Relaxed structures from a DFT study of a Si dangling bond (backed by three N) near the interface of SiO2 on Si3N4 (model 2)

They can include metastable forms and reference structures, such as a clean host or a free molecule. Learned potentials proposed many of the starting structures, and made any amorphous part.

A periodic cell (H33N162O144Si188, charge -1), relaxed in HSE06:
527
Lattice="11.3 11.3 0 -11.3 11.3 0 -0.2279 0.9257 25.4412" pbc="T T T"
Si -1.209 15.027 0.001
O -1.456 2.145 0.097
O 3.079 3.384 0.124
O -0.786 9.269 0.111
Si -9.802 11.97 0.148
Si 1.532 11.964 0.145
O -1.402 13.422 0.105
O 3.115 14.699 0.133
O -0.816 20.562 0.113
H -5.016 5.039 0.402
H -5.004 16.297 0.402
H -8.875 9.187 0.689
H 2.454 9.167 0.684
N -4.081 5.184 0.763
O -0.637 6.545 0.825
N -4.069 16.451 0.758
O -0.621 17.852 0.835
N 2.074 5.809 0.873
H -3.694 9.018 0.913
Si -2.578 12.594 0.914
Si 8.706 12.594 0.904
N 2.093 17.12 0.87
H 7.63 8.965 0.954
O -8.418 12.24 0.967
O 2.931 12.24 0.964
H 2.591 6.625 1.177
N -4.32 8.297 1.228
N 6.971 8.258 1.232
N -10.997 11.455 1.238
H 2.61 17.938 1.171
Si 0.253 9.705 1.291
N 0.36 11.451 1.252
N -3.91 13.622 1.347
Si 0.224 21.007 1.293
N 7.336 13.651 1.352
N 1.853 9.09 1.495
Si -8.201 13.774 1.482
Si 3.102 13.776 1.473
N 1.827 20.405 1.502
N -1.73 4.233 1.554
N -1.716 15.53 1.559
Si -3.994 6.636 1.665
Si -3.992 17.889 1.667
Si -3.428 3.96 1.793
Si -3.43 15.206 1.792
H 5.661 11.739 1.908
N 1.543 2.992 2.213
Si 1.709 4.793 2.215
Si -1.12 5.741 2.173
N 1.582 14.294 2.219
Si 1.725 16.107 2.21
Si -1.12 17.033 2.172
Si -5.333 12.767 2.326
Si 6.009 13.086 2.398
N 5.856 6.636 2.538
N -5.443 6.684 2.529
Si -5.428 8.377 2.54
N -2.056 12.122 2.511
N 9.205 12.138 2.507
N -6.843 14.036 2.485
N 4.495 14.036 2.483
Si 5.873 8.318 2.552
N -2.575 6.508 2.753
N -0.467 9.759 2.83
Si -0.482 11.484 2.775
Si 10.795 11.489 2.772
N -2.57 17.803 2.757
N -0.51 21.067 2.826
N -6.997 8.898 2.93
N 4.32 8.893 2.935
N 0.348 5.543 3.045
Si -8.625 9.332 3.009
Si 2.685 9.303 3.009
N 0.366 16.841 3.041
H -5.962 6.046 3.097
H 5.336 5.978 3.081
H -1.16 9.131 3.202
H -8.261 11.639 3.19
H -1.176 20.425 3.22
H 2.688 11.667 3.27
N -3.819 4.26 3.49
N -3.816 15.553 3.482
N 2.734 4.875 3.585
N 2.759 16.18 3.577
N 2.831 10.845 3.827
N -8.478 10.876 3.813
Si 1.101 2.438 3.881
Si 1.112 13.744 3.891
Si -7.512 14.801 3.905
Si 3.794 14.82 3.93
Si -2.852 12.53 3.991
Si 8.451 12.53 4.006
N -4.491 13.02 3.976
N 6.787 13.039 3.971
N 0.251 0.94 4.117
N -4.844 8.928 4.118
N 6.466 8.908 4.114
N 0.293 12.233 4.115
Si -3.143 5.674 4.17
N 1.958 8.282 4.189
Si -3.138 16.949 4.167
N 1.949 19.625 4.204
H 1 8.595 4.334
H 0.989 19.928 4.35
Si 1.206 5.065 4.487
Si 1.216 16.374 4.486
Si -6.506 8.804 4.604
Si 4.806 8.787 4.613
N -8.653 13.704 4.601
N 2.673 13.698 4.59
Si -4.61 14.6 4.677
Si 6.71 14.634 4.721
N 0.333 3.626 4.902
N 0.361 14.93 4.91
N -2.088 13.734 5.047
N -2.135 2.443 5.059
N -6.26 15.05 5.054
N 5.051 15.059 5.065
N -1.744 5.456 5.203
N -4.285 6.418 5.24
N -7.061 7.217 5.197
N 4.244 7.207 5.199
N -2.435 11.258 5.183
N 8.832 11.265 5.192
N -1.727 16.753 5.196
N -4.273 17.705 5.248
Si -3.995 8.129 5.344
Si 7.312 8.112 5.346
Si 2.582 7.409 5.5
N -2.311 8.237 5.533
Si -7.965 11.14 5.455
Si 3.344 11.136 5.459
Si 2.581 18.737 5.504
N -2.308 19.538 5.534
Si -1.231 3.835 5.612
Si -1.222 15.129 5.608
N 1.744 5.909 5.807
Si -10.89 11.572 5.772
Si 0.42 11.565 5.776
N 1.751 17.229 5.798
N -7.061 9.781 5.871
N 4.251 9.78 5.866
N -0.099 9.897 5.93
N -0.113 21.205 5.93
Si -1.844 9.844 5.956
Si 9.445 9.845 5.959
Si -5.777 6.71 6.151
Si 5.528 6.695 6.152
N -7.037 12.403 6.213
N 4.276 12.405 6.212
Si -8.468 13.329 6.239
Si 2.842 13.327 6.239
N -3.956 15.086 6.241
N -9.339 11.795 6.346
N 1.974 11.801 6.344
Si -2.082 12.561 6.28
Si 9.2 12.565 6.296
N 7.344 15.099 6.272
Si -1.742 6.78 6.376
Si -1.737 18.074 6.371
N -5.06 8.225 6.721
N 6.241 8.219 6.717
Si -6.431 15.149 6.8
Si 4.864 15.159 6.819
N -0.542 1.158 6.924
N -0.529 12.446 6.929
N 2.057 8.021 7.063
Si 0.514 8.799 7.139
N 2.053 19.334 7.069
Si 0.506 20.105 7.139
N -0.294 7.207 7.158
Si -5.981 9.58 7.23
Si 5.323 9.574 7.23
N -8.107 14.769 7.162
N 3.188 14.773 7.156
N -0.292 18.511 7.156
Si -4.096 5.185 7.346
Si 1.255 6.454 7.324
Si -4.086 16.469 7.314
N -5.838 16.748 7.298
N 5.456 16.76 7.303
Si 1.257 17.762 7.32
N -1.141 3.806 7.423
N -1.126 15.103 7.418
N -2.509 10.032 7.528
N 8.787 10.041 7.53
N -5.169 11.059 7.51
N 6.131 11.059 7.514
N -3.09 12.739 7.634
N -2.716 17.468 7.644
N -2.721 6.176 7.654
Si -6.273 12.367 7.718
Si 5.028 12.367 7.726
N 8.197 12.745 7.652
Si -4.002 14.147 7.709
Si 7.293 14.157 7.741
N -5.67 13.943 7.821
N 5.624 13.95 7.833
Si -0.469 2.372 8.132
Si -3.603 11.171 8.126
Si 7.692 11.171 8.138
Si -0.467 13.665 8.129
H -2.235 9.335 8.207
H -2.199 20.669 8.217
N 1.125 2.651 8.63
Si 2.366 3.796 8.603
Si -2.034 4.836 8.57
N 0.118 9.516 8.609
H -0.169 10.482 8.559
N 1.128 13.945 8.63
Si 2.36 15.096 8.604
Si -2.033 16.128 8.56
N 0.101 20.817 8.61
H -0.144 21.795 8.574
N -3.603 4.152 8.75
N 1.815 5.478 8.668
N -6.682 9.362 8.74
N 4.619 9.36 8.74
N -3.596 15.437 8.725
N 1.816 16.78 8.663
H -7.164 8.479 8.937
H 4.138 8.476 8.939
N -7.038 12.101 9.289
N 4.261 12.099 9.29
H -3.586 11.02 9.554
H 7.713 11.015 9.564
N -0.931 1.908 9.831
N -0.93 13.206 9.83
N -1.215 5.243 10.02
Si -6.802 10.526 9.954
Si 4.497 10.523 9.956
N -1.219 16.54 10.015
Si 2.205 6.403 10.057
N 3.691 7.272 10.057
N -8.086 14.723 10.136
N 3.214 14.723 10.133
Si 2.204 17.704 10.054
N 3.689 18.572 10.054
Si 0.728 2.168 10.237
Si 0.023 8.825 10.154
Si 0.727 13.465 10.237
Si 0.019 20.124 10.155
H 4.572 6.835 10.285
H 4.571 18.136 10.283
N 1.357 7.832 10.416
N 1.356 19.133 10.414
Si -7.733 13.068 10.517
Si 3.566 13.069 10.518
N -1.543 8.116 10.601
H -4.234 8.416 10.596
H 7.064 8.418 10.596
N -1.546 19.414 10.601
N -9.354 12.449 10.801
N 1.947 12.449 10.803
N -8.22 10.071 10.933
N 3.08 10.07 10.934
Si -1.662 6.509 11.064
Si 2.89 8.399 11.106
Si -1.667 17.806 11.058
Si 2.89 19.701 11.103
N 0.227 10.175 11.155
N -5.543 10.715 11.154
N 5.757 10.715 11.154
N -3.443 12.867 11.241
N 7.856 12.868 11.241
N 0.227 21.475 11.154
N 0.715 3.521 11.256
N 0.715 14.822 11.252
Si -3.028 8.66 11.383
N -2.697 10.332 11.443
N 8.603 10.331 11.444
Si -1.788 13.285 11.371
Si 9.513 13.285 11.374
H -4.052 13.667 11.364
H 7.249 13.667 11.378
Si -3.03 19.959 11.384
Si 2.296 3.977 11.513
Si -0.596 4.506 11.507
Si -9.587 10.959 11.547
Si 1.713 10.958 11.548
Si 2.295 15.278 11.511
Si -0.598 15.805 11.502
N 2.254 5.624 11.587
O -3.24 6.317 11.61
N 2.254 16.924 11.584
O -3.244 17.619 11.608
Si -4.012 11.35 11.735
Si 7.288 11.35 11.736
Si -1.155 10.632 12.017
Si -1.155 21.931 12.017
N -6.887 12.909 12.104
N 4.414 12.911 12.103
N -1.772 3.499 12.19
N -1.772 14.798 12.188
N -0.579 6.036 12.343
N -0.581 17.336 12.337
O 4.646 5.376 12.416
N -0.853 12.278 12.418
N 10.445 12.278 12.42
O 4.648 16.676 12.414
Si -6.197 11.37 12.59
Si 5.103 11.371 12.59
N 3.243 7.872 12.693
N 3.244 19.173 12.689
Si 3.266 6.192 12.834
Si 3.267 17.493 12.831
O -4.251 15.243 12.939
O 7.049 15.243 12.941
O 2.687 3.395 12.959
O 2.687 14.696 12.956
N -3.125 8.25 13.101
N -3.127 19.55 13.101
Si -3.485 6.579 13.258
N -9.74 11.213 13.293
N 1.56 11.212 13.294
Si -3.486 17.878 13.257
H -7.702 8.521 13.373
H 3.598 8.52 13.376
N -4.665 11.398 13.382
N 6.635 11.399 13.383
Si -5.558 16.061 13.426
Si 5.741 16.062 13.425
Si -2.718 3.9 13.538
O -7.228 10.517 13.476
O 4.072 10.518 13.476
Si -7.37 13.843 13.492
Si 3.929 13.845 13.491
Si -2.718 15.199 13.535
N -0.993 10.144 13.658
N -0.992 21.442 13.657
Si -0.049 11.574 13.811
Si -0.049 22.872 13.812
O -4.919 6.186 13.941
O -4.919 17.485 13.942
Si -0.888 17.583 14.049
N -2.421 5.499 14.118
Si -0.888 6.283 14.055
N -2.421 16.798 14.115
O -6.344 14.88 14.23
O 4.955 14.882 14.23
Si -2.117 9.051 14.266
Si -8.396 11.285 14.307
Si 2.904 11.285 14.307
Si -2.117 20.35 14.265
O 2.893 5.77 14.356
O 2.895 17.073 14.353
O -7.843 12.788 14.611
O 3.456 12.788 14.61
O -1.207 7.755 14.723
O -2.536 14.113 14.732
O 8.764 14.114 14.734
O -1.208 19.053 14.72
O 0.326 5.703 14.945
O 0.327 17.004 14.937
Si -4.368 11.004 15.033
Si 6.933 11.005 15.033
O -3.127 9.928 15.236
O 8.174 9.93 15.235
O 0.064 0.89 15.272
O 0.066 12.194 15.269
Si 1.823 5.566 15.547
Si 1.822 16.869 15.542
O -5.683 10.324 15.712
O 5.618 10.323 15.711
O -8.41 10.548 15.736
O 2.892 10.548 15.736
O -4.142 12.393 15.875
O 7.155 12.395 15.875
O 1.882 4.075 16.175
Si -3.017 13.519 16.169
Si 8.281 13.519 16.17
O 1.881 15.377 16.168
Si -7.044 10.153 16.551
Si 4.258 10.153 16.551
O 2.187 6.669 16.675
O 2.183 17.969 16.672
Si -0.332 0.875 16.844
Si -0.328 12.178 16.842
O -7.256 8.606 16.93
O 4.048 8.607 16.933
O -1.867 12.656 16.933
O 9.429 12.652 16.934
O -3.479 14.815 17.056
O 7.823 14.816 17.058
O 3.048 13.352 17.344
Si 1.787 3.045 17.414
O -2.295 5.971 17.419
O -8.261 13.341 17.352
Si 1.79 14.35 17.409
O -2.297 17.268 17.418
O 0.48 2.106 17.473
O -0.635 8.089 17.54
O 0.05 10.715 17.476
O 0.488 13.405 17.473
O -0.639 19.387 17.542
O 0.045 22.014 17.481
Si 2.961 7.673 17.68
Si 2.956 18.975 17.677
O -6.969 11.08 17.866
O 4.334 11.085 17.863
Si -3.405 4.883 17.95
Si -3.405 16.178 17.953
O -4.895 5.555 18.068
O -4.894 16.851 18.076
Si 0.243 9.275 18.243
Si 0.238 20.572 18.246
Si -1.201 6.775 18.321
O 1.794 8.683 18.31
Si -1.206 18.073 18.323
O 1.789 19.981 18.31
Si -7.537 12.447 18.476
Si 3.766 12.455 18.467
O 3.945 6.772 18.649
O 3.941 18.073 18.645
O 1.776 3.874 18.791
O 0.083 5.877 18.764
O 1.781 15.183 18.783
O 0.079 17.18 18.773
O -6.337 13.359 19.049
O 4.967 13.362 19.047
Si -6.048 17.238 19.182
Si 5.253 17.244 19.174
O -2.821 4.555 19.417
O -2.813 15.847 19.414
Si 0.829 4.787 19.717
O -1.9 7.311 19.687
O -0.44 9.48 19.722
O -8.573 12.11 19.691
O 2.725 12.122 19.679
Si 0.828 16.084 19.716
O -1.912 18.611 19.685
O -0.447 20.774 19.725
O -6.614 15.859 19.817
O 4.69 15.865 19.813
O -2.529 13.409 20.119
O 8.775 13.419 20.117
O -0.382 3.876 20.337
Si -6.347 14.361 20.32
Si 4.953 14.367 20.314
O -0.377 15.161 20.328
Si -1.984 3.645 20.447
O -5.297 6.738 20.38
Si -1.981 14.934 20.446
O -5.301 18.031 20.39
Si -1.42 8.531 20.636
Si -1.43 19.826 20.637
O 1.879 5.446 20.759
O -4.869 11.764 20.793
O 6.441 11.765 20.786
O 1.875 16.738 20.766
Si -3.822 12.989 21.01
Si 7.48 12.995 21.001
O -4.873 14.253 20.992
O 6.426 14.254 20.992
O -2.762 9.191 21.26
Si -8.352 12.439 21.267
Si 2.946 12.448 21.255
O -7.56 13.88 21.313
O 3.739 13.888 21.307
O -2.771 20.487 21.264
O -0.503 7.975 21.846
O -0.518 19.267 21.849
O -2.419 4.017 21.948
O -7.316 11.343 21.878
O 3.984 11.35 21.86
O -2.406 15.312 21.945
Si -5.395 6.514 21.993
O 1.532 12.4 22.044
Si -5.394 17.8 22.004
Si 2.655 6.029 22.083
Si -5.727 11.327 22.138
Si 5.571 11.328 22.122
O -9.772 12.397 22.051
Si 2.654 17.342 22.078
O 4.281 6.241 22.215
O 2.11 7.545 22.182
O 4.279 17.566 22.202
O 2.098 18.854 22.17
O -5.184 9.861 22.406
O 6.103 9.861 22.394
O -3.139 12.617 22.434
O 8.161 12.631 22.431
Si -3.766 9.113 22.552
Si 7.519 9.11 22.551
O 1.138 9.923 22.575
O -4.658 16.505 22.592
O 6.619 16.506 22.586
O 1.108 21.226 22.575
O -4.418 7.625 22.707
Si 0.824 8.355 22.685
O -4.433 18.927 22.717
Si 0.811 19.655 22.683
Si -10.514 11.402 23.124
Si 0.804 11.398 23.12
Si -3.399 4.437 23.17
O 2.12 5.043 23.241
Si -3.378 15.728 23.177
O 2.143 16.36 23.253
O -0.804 11.533 23.362
O 10.473 11.541 23.367
O 5.875 12.243 23.446
O -5.419 12.241 23.457
O -2.896 9.813 23.754
O 8.377 9.826 23.753
Si -3.956 12.872 23.819
Si 7.334 12.88 23.805
O -4.057 14.467 23.933
O 7.227 14.475 23.941
O -2.43 5.193 24.215
O 0.578 7.98 24.218
O -2.397 16.475 24.215
O 0.579 19.275 24.217
Si -1.932 10.965 24.444
Si 9.35 10.964 24.445
O 1.008 2.834 24.552
Si 1.543 4.375 24.592
O -9.813 11.624 24.573
O 1.521 11.627 24.564
O 1.06 14.14 24.561
Si 1.566 15.69 24.599
N 0.131 5.267 25.066
N -3.025 12.201 25.113
N 8.243 12.209 25.119
N 0.154 16.564 25.088
Si -1.452 4.674 25.427
Si 0.415 6.941 25.416
Si 0.423 18.244 25.422
